Relaxed structures: Fm-3m Al(110) on Pnma Bi2S3(100)

4 cells of Al(110) on 1 of Bi2S3(100), with [001] along [010]; the film is strained by +0.2% and −1.3% in the plane and +0.7% along its normal. The learned potential PET-MAD placed the film on the substrate, for up to three pairs of terminations. DFT then relaxed up to 6 Å on each side of the interface, with the rest of the substrate held and the rest of the film rigid, and the same atoms of each slab alone.

The interface (Al36Bi16S24), relaxed in r2SCAN+rVV10:
76
Lattice="3.9862 0 0 0 11.1017 0 0 0 50.4" pbc="T T F"
S 0.989 2.112 7.569
Bi 2.981 0.486 8.327
S 2.98 5.05 8.527
S 0.99 9.658 9.547
Bi 0.987 3.841 9.741
Bi 2.984 7.551 10.315
S 2.982 1.465 10.671
S 0.989 6.193 11.496
Bi 0.99 10.809 11.901
S 2.984 9.006 12.546
S 0.997 3.408 13.36
Bi 2.99 5.189 13.973
S 2.99 0.631 14.41
S 0.997 6.979 15.242
Bi 0.997 1.936 15.633
Bi 2.99 9.166 15.964
S 2.99 4.123 16.355
S 0.997 10.471 17.187
Bi 0.997 5.913 17.624
S 2.99 7.694 18.237
S 0.997 2.143 19.05
Bi 2.99 0.362 19.663
S 2.99 4.92 20.1
S 0.997 9.674 20.931
Bi 0.997 3.615 21.323
Bi 2.99 7.487 21.654
S 2.99 1.428 22.045
S 0.997 6.182 22.877
Bi 0.997 10.739 23.313
S 2.99 8.958 23.927
S 1.265 3.507 24.81
Bi 3.434 5.407 25.387
S 3.247 0.567 25.889
S 1.17 7.225 26.524
Bi 1.204 1.997 26.981
Bi 3.349 9.194 27.533
S 3.297 4.083 27.771
Bi 1.213 5.654 29.025
S 1.172 10.548 28.967
S 3.306 7.49 29.662
Al 0.665 10.504 31.336
Al 0.591 2.162 31.639
Al 0.5 7.751 31.697
Al 0.574 4.891 31.752
Al 2.597 0.744 32.851
Al 2.535 9.164 32.89
Al 2.57 3.515 32.994
Al 2.532 6.348 33.02
Al 0.581 2.131 34.423
Al 0.566 10.501 34.372
Al 0.566 4.939 34.484
Al 0.564 7.759 34.47
Al 2.562 0.778 35.82
Al 2.562 3.547 35.839
Al 2.566 6.345 35.85
Al 2.565 9.128 35.851
Al 0.567 2.178 37.318
Al 0.567 4.954 37.318
Al 0.567 7.729 37.318
Al 0.567 10.504 37.318
Al 2.559 0.787 38.764
Al 2.559 3.563 38.764
Al 2.559 6.338 38.764
Al 2.559 9.114 38.764
Al 0.568 2.172 40.141
Al 0.568 4.948 40.141
Al 0.568 7.723 40.141
Al 0.568 10.499 40.141
Al 2.561 0.779 41.618
Al 2.561 3.554 41.618
Al 2.561 6.329 41.618
Al 2.561 9.105 41.618
Al 0.569 2.164 42.948
Al 0.569 4.939 42.948
Al 0.569 7.715 42.948
Al 0.569 10.49 42.948

The strained slab of Fm-3m Al(110) alone (Al36), relaxed in r2SCAN+rVV10:
36
Lattice="3.9862 0 0 0 11.1017 0 0 0 25.6" pbc="T T F"
Al 0.592 2.17 7.153
Al 0.592 4.945 7.153
Al 0.592 7.721 7.153
Al 0.592 10.496 7.153
Al 2.585 0.782 8.449
Al 2.585 3.558 8.449
Al 2.585 6.333 8.449
Al 2.585 9.108 8.449
Al 0.592 2.172 9.923
Al 0.592 4.947 9.923
Al 0.592 7.723 9.923
Al 0.592 10.498 9.923
Al 2.586 0.786 11.321
Al 2.586 3.561 11.321
Al 2.586 6.336 11.321
Al 2.586 9.112 11.322
Al 0.592 2.176 12.791
Al 0.592 4.951 12.791
Al 0.592 7.727 12.791
Al 0.592 10.502 12.791
Al 2.584 0.785 14.236
Al 2.584 3.561 14.236
Al 2.584 6.336 14.236
Al 2.584 9.111 14.236
Al 0.593 2.17 15.614
Al 0.593 4.946 15.614
Al 0.593 7.721 15.614
Al 0.593 10.497 15.614
Al 2.587 0.776 17.09
Al 2.587 3.552 17.09
Al 2.587 6.327 17.09
Al 2.587 9.103 17.09
Al 0.594 2.162 18.42
Al 0.594 4.937 18.42
Al 0.594 7.713 18.42
Al 0.594 10.488 18.42
